Relaxed crystal structures

Na3VO4 (P-421c), relaxed in r2SCAN:
{"group": "P-42_1c", "cell": {"a": 11.161, "c": 6.84}, "sites": [["V", "8e", 0.2645, 0.0132, 0.2733], ["Na", "2a", 0, 0, 0], ["Na", "2b", 0, 0, 0.5], ["Na", "4d", 0, 0.5, -0.0588], ["Na", "8e", 0.2851, 0.2592, 0.0467], ["Na", "8e", 0.2535, -0.0376, 0.8181], ["O", "8e", 0.3865, 0.1051, 0.3047], ["O", "8e", 0.2013, 0.9911, 0.4963], ["O", "8e", 0.3097, 0.8796, 0.173], ["O", "8e", 0.1651, 0.0852, 0.1218]]}

Na3VO4 (P21), relaxed in r2SCAN:
{"group": "P2_1", "cell": {"a": 5.637, "b": 5.768, "c": 6.752, "beta": 94.76}, "sites": [["Na", "2a", 0.2136, 0, 0.006], ["Na", "2a", 0.2151, 0.1041, 0.4796], ["Na", "2a", 0.2813, 0.4823, 0.8117], ["V", "2a", 0.2543, 0.5644, 0.2733], ["O", "2a", 0.048, 0.7784, 0.3013], ["O", "2a", 0.1031, 0.3242, 0.1769], ["O", "2a", 0.3946, 0.4889, 0.495], ["O", "2a", 0.4484, 0.6646, 0.107]]}

Na3VO4 (R3c), relaxed in r2SCAN:
{"group": "R3c", "cell": {"a": 8.377, "c": 10.351}, "sites": [["Na", "18b", 0.0669, 0.4697, 0], ["V", "6a", 0, 0, 0.0507], ["O", "6a", 0, 0, 0.217], ["O", "18b", 0.1799, 0.4526, 0.6581]]}
